Relaxed surfaces of ScPdAg2 (I4/mmm)

Miller indices refer to the conventional cell with roughly a = 3.9 Å, c = 8.8 Å. A slab's termination, or an adsorbate's site, needn't be the most stable one. Unless it was free, the lattice is the bulk crystal's, which may come from another functional.

A (112) slab (14 Ag, 7 Pd and 7 Sc atoms), relaxed in r2SCAN:
28
Lattice="5.243 0 0 0 5.5393 0 0 0 29.01" pbc="T T F"
Ag 2.699 1.41 7.41
Ag 2.699 4.129 7.41
Sc 0.014 0 7.541
Pd 0.033 2.77 7.517
Sc 3.839 2.77 9.747
Pd 3.815 0 9.806
Ag 1.214 1.382 9.818
Ag 1.214 4.158 9.818
Pd 2.328 2.77 12.148
Sc 2.327 0 12.173
Ag 4.948 1.388 12.154
Ag 4.948 4.151 12.154
Pd 0.854 0 14.505
Ag 3.475 1.387 14.505
Sc 0.854 2.77 14.505
Ag 3.475 4.152 14.505
Sc 4.623 0 16.837
Ag 2.002 1.388 16.856
Pd 4.622 2.77 16.862
Ag 2.002 4.151 16.856
Pd 3.135 0 19.204
Ag 0.494 1.382 19.192
Ag 0.494 4.158 19.192
Sc 3.112 2.77 19.263
Sc 1.693 0 21.469
Pd 1.674 2.77 21.493
Ag 4.251 1.41 21.6
Ag 4.251 4.129 21.6

A (001) slab (8 Ag, 4 Pd and 4 Sc atoms), relaxed in r2SCAN with the first 8 atoms held:
16
Lattice="3.9169 0 0 0 3.9169 0 0 0 30.4809" pbc="T T F"
Pd 0 0 11.902
Sc 1.958 1.958 11.902
Ag 1.958 0 14.128
Ag 0 1.958 14.128
Sc 0 0 16.353
Pd 1.958 1.958 16.353
Ag 1.958 0 18.579
Ag 0 1.958 18.579
Sc 0 0 7.35
Pd 1.958 1.958 7.557
Ag 1.958 0 9.679
Ag 0 1.958 9.679
Pd 0 0 20.806
Sc 1.958 1.958 20.819
Ag 1.958 0 22.987
Ag 0 1.958 22.987

A (111) slab (32 Ag, 16 Pd and 16 Sc atoms), relaxed in r2SCAN:
64
Lattice="5.5393 0 0 0 18.6485 0 0 0 25.4786" pbc="T T F"
Pd 2.77 18.541 7.617
Sc 0 18.571 7.65
Ag 1.405 16.081 8.074
Ag 4.135 16.081 8.074
Ag 1.388 6.805 8.162
Ag 4.151 6.805 8.162
Pd 0 4.335 8.824
Pd 2.77 13.589 8.832
Sc 2.77 4.257 8.867
Sc 0 13.566 8.859
Ag 1.381 1.795 9.296
Ag 4.158 1.795 9.296
Ag 1.41 11.06 9.336
Ag 4.13 11.06 9.336
Pd 2.77 8.556 10.018
Pd 0 17.832 10.137
Sc 2.77 17.846 10.054
Sc 0 8.522 10.168
Ag 1.391 5.987 10.812
Ag 4.149 5.987 10.812
Ag 1.38 15.311 10.782
Ag 4.159 15.311 10.782
Sc 2.77 12.759 11.333
Sc 0 3.445 11.359
Pd 2.77 3.438 11.422
Pd 0 12.76 11.419
Ag 1.387 0.916 12.026
Ag 4.153 0.916 12.026
Ag 1.382 10.253 12.054
Ag 4.157 10.253 12.054
Pd 0 7.681 12.741
Sc 2.77 7.726 12.664
Pd 2.77 17.001 12.738
Sc 0 16.956 12.815
Ag 1.388 14.429 13.424
Ag 4.152 14.429 13.424
Ag 1.383 5.117 13.453
Ag 4.156 5.117 13.453
Pd 0 2.595 14.056
Sc 2.77 2.589 14.12
Sc 0 11.923 14.146
Pd 2.77 11.921 14.06
Ag 1.379 0.047 14.667
Ag 4.16 0.047 14.667
Ag 1.39 9.371 14.697
Ag 4.15 9.371 14.697
Pd 2.77 6.85 15.341
Sc 2.77 16.16 15.311
Sc 0 6.836 15.425
Pd 0 16.126 15.461
Ag 1.36 13.622 16.143
Ag 4.179 13.622 16.143
Ag 1.388 4.238 16.183
Ag 4.151 4.238 16.183
Sc 0 1.777 16.611
Pd 0 11.093 16.647
Sc 2.77 11.116 16.62
Pd 2.77 1.698 16.654
Ag 1.381 17.876 17.317
Ag 4.158 17.876 17.317
Ag 1.365 8.601 17.405
Ag 4.174 8.601 17.405
Sc 2.77 6.111 17.829
Pd 0 6.141 17.861

A (110) slab (24 Ag, 12 Pd and 12 Sc atoms), relaxed in r2SCAN:
48
Lattice="5.5393 0 0 0 8.9034 0 0 0 31.5179" pbc="T T F"
Ag 1.385 2.226 7.516
Ag 4.154 2.226 7.516
Pd 2.77 0.057 8.872
Pd 0 4.395 8.872
Sc 2.77 4.473 8.913
Sc 0 8.882 8.913
Ag 1.385 6.678 10.049
Ag 4.154 6.678 10.049
Ag 1.385 2.226 10.28
Ag 4.154 2.226 10.28
Sc 0 4.488 11.553
Pd 2.77 4.456 11.593
Pd 0 8.899 11.593
Sc 2.77 8.867 11.553
Ag 1.385 6.678 12.937
Ag 4.154 6.678 12.937
Ag 1.385 2.226 13.024
Ag 4.154 2.226 13.024
Pd 0 4.455 14.36
Sc 2.77 4.459 14.386
Sc 0 8.897 14.386
Pd 2.77 8.9 14.36
Ag 1.385 6.678 15.73
Ag 4.154 6.678 15.73
Ag 1.385 2.226 15.788
Ag 4.154 2.226 15.788
Sc 2.77 0.007 17.132
Sc 0 4.445 17.132
Pd 0 0.003 17.158
Pd 2.77 4.448 17.158
Ag 1.385 6.678 18.494
Ag 4.154 6.678 18.494
Ag 1.385 2.226 18.581
Ag 4.154 2.226 18.581
Pd 2.77 0.004 19.925
Pd 0 4.448 19.925
Sc 0 0.036 19.965
Sc 2.77 4.416 19.965
Ag 1.385 6.678 21.238
Ag 4.154 6.678 21.238
Ag 1.385 2.226 21.469
Ag 4.154 2.226 21.469
Sc 2.77 0.022 22.605
Sc 0 4.43 22.605
Pd 2.77 4.508 22.646
Pd 0 8.847 22.646
Ag 1.385 6.678 24.002
Ag 4.154 6.678 24.002
